Relaxed structures from a DFT study of an adatom of O on free-standing monolayer SnO

They can include metastable forms and reference structures, such as a clean host or a free molecule. Learned potentials proposed many of the starting structures, and made any amorphous part.

A slab (O51Sn50, charge +2), relaxed in rev-vdW-DF2:
101
Lattice="19.0771 0 0 0 19.0771 0 0 0 18" pbc="T T F"
Sn 2.388 16.973 7.333
Sn 16.688 17.363 7.332
Sn 17.195 2.003 7.826
Sn 1.876 13.255 7.826
O 0 17.168 7.784
Sn 2.114 1.971 7.855
Sn 16.96 13.291 7.855
Sn 5.744 1.918 7.971
Sn 13.146 2.033 7.998
Sn 9.43 5.809 7.978
Sn 5.487 5.903 8.044
Sn 9.646 9.45 7.98
Sn 13.586 9.357 8.046
Sn 5.929 13.225 7.999
Sn 13.327 13.343 7.973
Sn 6.081 16.972 7.968
Sn 12.992 17.365 7.967
Sn 9.337 2.039 8.058
Sn 13.495 5.593 8.056
Sn 5.581 9.665 8.055
Sn 9.736 13.221 8.059
Sn 17.375 5.621 8.207
Sn 1.87 5.819 8.203
Sn 17.201 9.442 8.205
Sn 1.698 9.638 8.207
Sn 9.535 17.169 8.159
O 16.966 15.652 8.66
O 2.111 18.686 8.658
O 1.84 15.33 8.754
O 4.064 16.894 8.825
O 15.01 17.442 8.821
O 17.237 19.006 8.754
O 15.309 1.897 8.894
O 3.765 13.359 8.894
O 11.461 5.702 9.032
O 7.616 9.556 9.031
O 13.241 15.406 9.039
O 5.83 18.933 9.037
O 0.329 1.589 9.136
O 1.982 3.735 9.132
O 5.551 3.89 9.071
O 7.396 5.917 9.12
O 11.679 9.342 9.124
O 13.521 11.372 9.073
O 17.092 11.528 9.134
O 18.751 13.67 9.131
O 9.389 0.112 9.221
O 3.842 1.735 9.16
O 11.217 2.104 9.192
O 9.319 4.013 9.241
O 9.755 11.246 9.243
O 7.857 13.155 9.193
O 15.231 13.527 9.159
O 9.682 15.149 9.222
O 13.151 0.24 9.271
O 7.471 2.018 9.329
O 17.443 3.556 9.289
O 15.485 5.473 9.306
O 13.577 7.408 9.267
O 9.538 7.629 9.272
O 5.498 7.852 9.266
O 3.589 9.785 9.302
O 1.631 11.7 9.289
O 11.601 13.244 9.331
O 5.923 15.017 9.271
Sn 18.946 15.666 9.263
Sn 0.13 18.671 9.263
O 13.358 3.761 9.361
O 17.275 7.512 9.363
O 1.796 7.749 9.364
O 5.717 11.496 9.361
O 7.74 17.033 9.447
O 11.33 17.305 9.445
O 3.697 5.827 9.461
O 15.376 9.436 9.463
O 0.111 5.627 9.562
O 18.96 9.634 9.563
Sn 15.183 15.519 10.115
Sn 3.89 18.82 10.114
Sn 15.182 0.079 10.156
Sn 3.892 15.178 10.157
Sn 7.561 0.027 10.447
Sn 15.336 3.62 10.406
Sn 3.82 3.785 10.406
Sn 11.311 3.944 10.394
Sn 7.434 4 10.376
Sn 11.528 7.519 10.351
Sn 7.547 7.738 10.35
Sn 7.763 11.314 10.394
Sn 11.639 11.261 10.378
Sn 15.252 11.477 10.407
Sn 3.738 11.637 10.405
Sn 11.51 15.235 10.448
Sn 11.271 0.206 10.48
Sn 0.181 3.608 10.487
Sn 15.358 7.451 10.545
Sn 3.716 7.809 10.543
Sn 18.893 11.651 10.488
Sn 7.802 15.053 10.481
O 0.004 17.168 10.596
Sn 19.074 7.63 10.668

A slab (O51Sn50, charge +1, net moment 1 μB), relaxed in rev-vdW-DF2:
101
Lattice="19.0771 0 0 0 19.0771 0 0 0 18" pbc="T T F"
Sn 2.219 16.932 7.301
Sn 16.825 16.895 7.3
Sn 1.84 1.861 7.549
Sn 17.182 1.874 7.55
Sn 2.043 13.394 7.631
Sn 17.053 13.367 7.636
Sn 5.684 1.955 7.664
Sn 13.405 1.965 7.66
Sn 9.561 2.08 7.71
Sn 5.481 5.672 7.707
Sn 9.536 5.689 7.677
Sn 13.589 5.728 7.708
Sn 9.509 9.32 7.666
Sn 5.611 9.456 7.707
Sn 13.435 9.482 7.711
Sn 9.514 13.238 7.727
Sn 5.914 13.323 7.685
Sn 13.139 13.282 7.692
Sn 5.999 17.23 7.677
Sn 13.074 17.178 7.675
Sn 1.745 5.771 7.779
Sn 17.315 5.803 7.782
Sn 1.883 9.68 7.782
Sn 17.225 9.697 7.785
Sn 9.546 17.31 7.791
O 19.057 16.881 7.944
O 17.099 18.737 8.481
O 1.913 18.757 8.499
O 0.018 13.498 8.629
O 7.464 5.671 8.72
O 11.608 5.709 8.723
O 4.04 17.121 8.665
O 15.013 17.061 8.684
O 13.313 0.074 8.84
O 3.635 1.797 8.753
O 15.413 1.807 8.791
O 7.596 2.085 8.809
O 11.523 2.094 8.83
O 1.689 3.677 8.763
O 17.34 3.708 8.751
O 7.535 9.318 8.811
O 11.482 9.334 8.793
O 9.499 11.184 8.821
O 5.773 11.39 8.84
O 15.082 13.4 8.779
O 3.998 13.451 8.801
O 13.071 15.221 8.814
O 2.029 15.338 8.832
O 5.992 15.286 8.803
O 9.527 15.275 8.783
O 17.042 15.296 8.836
O 5.766 0.104 8.887
O 9.564 0.249 8.931
O 19.032 1.529 8.866
O 5.499 3.781 8.928
O 13.585 3.828 8.898
O 5.495 7.534 8.905
O 13.558 7.59 8.927
O 1.8 7.743 8.888
O 17.293 7.777 8.903
O 13.269 11.377 8.89
O 1.986 11.657 8.935
O 9.553 3.942 9.012
O 3.542 5.656 8.998
O 15.52 5.72 9.007
O 9.518 7.461 8.975
O 3.751 9.604 8.997
O 15.335 9.633 8.961
O 0.026 9.794 9.022
O 17.136 11.652 8.969
O 7.737 13.236 9.023
O 11.288 13.208 9.013
O 7.749 17.325 9.071
O 11.342 17.289 9.08
O 19.069 5.753 9.18
Sn 19.043 18.59 9.201
Sn 19.073 15.464 9.66
Sn 15.26 18.947 9.894
Sn 3.793 18.973 9.898
Sn 3.615 3.7 10.048
Sn 15.441 3.739 10.05
Sn 7.539 3.895 10.05
Sn 11.56 3.918 10.049
Sn 7.518 7.493 10.031
Sn 11.526 7.521 10.032
Sn 4.014 15.314 9.974
Sn 15.053 15.26 9.978
Sn 7.655 0.204 10.113
Sn 11.457 0.187 10.108
Sn 19.053 3.727 10.101
Sn 3.68 7.639 10.134
Sn 15.393 7.686 10.136
Sn 11.371 11.245 10.062
Sn 7.644 11.253 10.055
Sn 3.905 11.546 10.08
Sn 15.179 11.538 10.086
Sn 0.024 11.726 10.083
Sn 11.313 15.221 10.108
Sn 7.744 15.251 10.105
Sn 0.01 7.796 10.189
O 19.045 17.328 10.7

A slab (O51Sn50), relaxed in rev-vdW-DF2:
101
Lattice="19.0771 0 0 0 19.0771 0 0 0 18" pbc="T T F"
Sn 2.099 17.048 7.346
Sn 16.927 17.024 7.354
Sn 2.039 1.881 7.485
Sn 17.002 1.914 7.487
O 19.045 17.561 7.512
Sn 5.916 1.886 7.71
Sn 13.181 1.932 7.709
Sn 1.866 5.632 7.687
Sn 5.678 5.718 7.687
Sn 17.243 5.67 7.684
Sn 13.382 5.779 7.686
Sn 9.52 5.866 7.709
Sn 1.898 9.55 7.721
Sn 17.228 9.537 7.723
Sn 5.517 9.583 7.748
Sn 9.56 1.941 7.801
Sn 9.509 9.585 7.754
Sn 13.538 9.569 7.755
Sn 9.533 13.207 7.802
Sn 13.435 13.346 7.81
Sn 5.638 13.408 7.804
Sn 1.8 13.527 7.768
Sn 17.279 13.502 7.773
Sn 5.935 17.093 7.819
Sn 13.158 17.063 7.82
Sn 9.565 17.087 7.899
O 19.033 1.715 8.6
O 2.015 18.987 8.593
O 16.986 18.983 8.561
O 3.909 1.855 8.687
O 15.161 1.914 8.729
O 1.874 3.621 8.802
O 17.193 3.684 8.79
O 15.339 5.658 8.824
O 11.448 5.879 8.843
O 1.877 7.546 8.822
O 7.436 9.575 8.826
O 11.578 9.568 8.803
O 1.899 11.511 8.803
O 17.214 11.481 8.819
O 3.996 17.163 8.815
O 5.89 0.006 8.922
O 13.21 0.018 8.872
O 5.787 3.812 8.882
O 13.293 3.886 8.874
O 9.541 3.972 8.865
O 3.744 5.586 8.857
O 7.593 5.84 8.856
O 5.563 7.604 8.864
O 13.483 7.634 8.916
O 17.262 7.556 8.856
O 0.033 9.531 8.915
O 5.502 11.52 8.942
O 7.603 13.218 8.932
O 11.463 13.171 8.926
O 1.73 15.604 8.935
O 17.317 15.569 8.936
O 15.057 17.129 8.867
O 9.574 0.003 8.972
O 7.738 1.968 9.037
O 11.383 1.999 9.048
O 0.027 5.583 8.965
O 9.503 7.774 8.986
O 15.413 9.505 9.018
O 13.562 11.466 8.979
O 0.003 13.386 8.972
O 15.431 13.503 8.972
O 3.646 13.566 8.965
O 9.556 15.084 8.971
O 3.689 9.527 9.058
O 9.511 11.308 9.1
O 13.281 15.148 9.055
O 5.799 15.211 9.07
Sn 19.039 18.812 9.102
O 7.745 17.094 9.163
O 11.385 17.08 9.184
Sn 3.851 19.043 9.941
Sn 15.205 19.048 9.943
Sn 19.07 3.611 9.978
Sn 3.824 3.696 9.989
Sn 15.251 3.771 9.985
Sn 7.66 3.932 10.09
Sn 11.421 3.968 10.087
Sn 3.723 7.55 10.082
Sn 0.034 7.579 10.07
Sn 15.372 7.565 10.085
Sn 7.515 7.7 10.055
Sn 11.509 7.715 10.06
Sn 7.506 11.384 10.126
Sn 11.529 11.356 10.128
Sn 0.019 11.498 10.063
Sn 3.661 11.536 10.124
Sn 15.432 11.494 10.127
Sn 3.73 15.412 10.122
Sn 15.334 15.359 10.134
Sn 7.704 0.021 10.205
Sn 11.427 0.028 10.198
Sn 7.673 15.11 10.218
Sn 11.421 15.08 10.219
Sn 19.066 15.549 10.36
O 19.016 17.661 10.654

A slab (O51Sn50, charge -1, net moment 1 μB), relaxed in rev-vdW-DF2:
101
Lattice="19.0771 0 0 0 19.0771 0 0 0 18" pbc="T T F"
Sn 2.077 1.862 7.328
Sn 17.008 1.867 7.327
Sn 1.935 5.546 7.338
Sn 17.155 5.547 7.337
Sn 1.861 9.483 7.346
Sn 17.225 9.48 7.347
Sn 2.011 17.26 7.337
Sn 17.066 17.26 7.336
Sn 5.8 5.793 7.403
Sn 13.28 5.795 7.402
Sn 5.959 1.891 7.468
Sn 9.541 1.903 7.526
Sn 13.123 1.898 7.466
Sn 9.537 5.939 7.451
Sn 5.543 9.604 7.452
Sn 13.539 9.599 7.452
Sn 9.54 9.691 7.492
Sn 9.543 13.213 7.543
Sn 1.804 13.584 7.472
Sn 17.275 13.58 7.473
Sn 5.556 13.387 7.55
Sn 13.529 13.382 7.552
Sn 9.545 16.984 7.612
Sn 5.838 17.059 7.59
Sn 13.248 17.06 7.592
O 0.001 17.824 7.758
O 0.004 1.943 8.179
O 1.854 11.454 8.4
O 17.229 11.451 8.401
O 9.539 3.974 8.516
O 0.007 5.474 8.487
O 3.865 5.651 8.495
O 15.22 5.652 8.487
O 1.858 7.453 8.458
O 17.231 7.45 8.46
O 7.479 9.671 8.533
O 11.601 9.667 8.531
O 2.109 0.075 8.63
O 16.971 0.081 8.627
O 4.083 1.916 8.56
O 15.001 1.924 8.555
O 2.038 3.669 8.597
O 17.05 3.673 8.598
O 5.923 3.899 8.559
O 13.158 3.905 8.561
O 11.389 5.937 8.647
O 5.648 7.684 8.609
O 13.433 7.681 8.614
O 0.004 9.438 8.559
O 7.542 13.208 8.606
O 11.544 13.205 8.608
O 0.001 13.366 8.623
O 5.947 19.041 8.627
O 9.543 18.98 8.638
O 13.138 19.047 8.624
O 7.688 5.935 8.651
O 9.538 7.9 8.708
O 3.64 9.47 8.659
O 15.445 9.464 8.656
O 5.446 11.485 8.688
O 13.636 11.478 8.689
O 3.583 13.505 8.747
O 1.741 15.576 8.728
O 17.338 15.574 8.727
O 3.982 17.197 8.725
O 15.1 17.199 8.735
O 7.769 1.941 8.821
O 11.313 1.945 8.82
O 15.498 13.5 8.751
O 9.545 15.011 8.767
O 5.71 15.16 8.835
O 13.373 15.158 8.833
O 9.541 11.402 8.885
O 7.711 16.991 8.861
O 11.378 16.993 8.865
Sn -0.001 19.041 9.47
Sn 0.005 3.598 9.648
Sn 3.948 3.787 9.727
Sn 15.137 3.793 9.724
Sn 0.006 7.457 9.662
Sn 3.719 7.54 9.73
Sn 15.366 7.536 9.729
Sn 0.004 11.45 9.668
Sn 3.963 0.041 9.817
Sn 15.12 0.049 9.816
Sn 7.719 3.954 9.811
Sn 11.361 3.957 9.81
Sn 7.567 7.801 9.799
Sn 11.511 7.799 9.799
Sn 3.564 11.468 9.795
Sn 15.519 11.461 9.796
Sn 7.486 11.426 9.853
Sn 11.596 11.422 9.853
Sn 7.62 15.063 9.945
Sn 11.466 15.062 9.947
Sn 3.684 15.377 9.928
Sn 15.399 15.375 9.931
Sn 7.717 19.025 9.912
Sn 11.369 19.029 9.911
Sn 0 15.443 10.171
O 19.068 17.426 10.673

A slab (O51Sn50, charge -2), relaxed in rev-vdW-DF2:
101
Lattice="19.0771 0 0 0 19.0771 0 0 0 18" pbc="T T F"
Sn 2.108 2.009 7.11
Sn 13.166 1.977 7.127
Sn 5.812 1.835 7.223
Sn 9.431 1.82 7.229
Sn 17.184 1.994 7.166
Sn 17.159 5.565 7.217
Sn 2.095 5.711 7.222
Sn 13.16 5.671 7.223
Sn 5.867 5.904 7.212
Sn 9.411 5.885 7.213
Sn 5.676 9.757 7.235
Sn 9.617 9.761 7.237
Sn 5.635 16.97 7.223
Sn 9.599 16.972 7.225
Sn 17.149 9.307 7.281
Sn 1.813 9.471 7.265
Sn 13.437 9.482 7.264
Sn 5.587 13.332 7.26
Sn 1.639 13.373 7.325
Sn 9.676 13.356 7.265
Sn 13.62 13.416 7.328
Sn 1.787 17.239 7.287
Sn 13.487 17.255 7.308
Sn 17.169 13.389 7.36
Sn 17.185 17.423 7.467
O 0.192 2.25 7.975
O 15.095 2.24 7.96
O 2.248 0.099 8.095
O 13.037 0.097 8.167
O 5.926 3.903 8.193
O 9.331 3.886 8.196
O 0.125 5.62 8.259
O 15.116 5.593 8.272
O 7.652 9.846 8.3
O 17.155 11.259 8.336
O 7.631 13.316 8.258
O 7.607 16.918 8.324
O 9.499 18.846 8.335
O 5.727 18.861 8.321
O 2.252 3.904 8.437
O 13.005 3.851 8.444
O 11.195 5.832 8.427
O 4.076 5.868 8.414
O 13.261 7.549 8.425
O 5.796 7.919 8.384
O 9.498 7.907 8.371
O 3.722 9.631 8.388
O 11.555 9.639 8.418
O 1.683 11.383 8.421
O 13.568 11.419 8.401
O 3.575 13.325 8.379
O 11.686 13.372 8.387
O 17.183 15.408 8.439
O 3.717 16.978 8.381
O 11.529 16.989 8.363
O 7.619 1.763 8.517
O 11.113 1.93 8.547
O 4.12 1.962 8.537
O 17.174 3.807 8.507
O 17.146 7.363 8.49
O 1.99 7.566 8.457
O 15.284 9.318 8.493
O 19.017 9.308 8.477
O 5.621 15.101 8.519
O 9.616 15.123 8.535
O 1.679 15.24 8.503
O 13.589 15.279 8.527
O 17.188 0.396 8.628
O 7.64 5.962 8.559
O 5.596 11.556 8.569
O 9.689 11.576 8.56
O 15.445 13.333 8.667
O 18.892 13.307 8.668
O 0.006 17.357 8.669
O 15.296 17.364 8.67
Sn 0.147 3.726 9.462
Sn 15.125 3.7 9.464
Sn 7.628 3.854 9.536
Sn 7.612 18.855 9.534
Sn 11.414 19.039 9.523
Sn 3.821 19.054 9.504
Sn 4.076 3.884 9.571
Sn 11.18 3.851 9.579
Sn 0.031 7.397 9.591
Sn 15.198 7.389 9.59
Sn 3.895 7.723 9.584
Sn 11.38 7.706 9.583
Sn 7.648 7.914 9.581
Sn 15.368 11.321 9.643
Sn 18.948 11.302 9.645
Sn 3.627 11.478 9.611
Sn 11.644 11.507 9.613
Sn 7.642 11.581 9.597
Sn 7.617 15.136 9.577
Sn 3.641 15.203 9.617
Sn 11.611 15.234 9.624
Sn 15.392 15.371 9.771
Sn 18.969 15.357 9.764
Sn 15.564 19.016 10.088
Sn 18.818 19.013 10.082
O 17.193 18.041 10.89
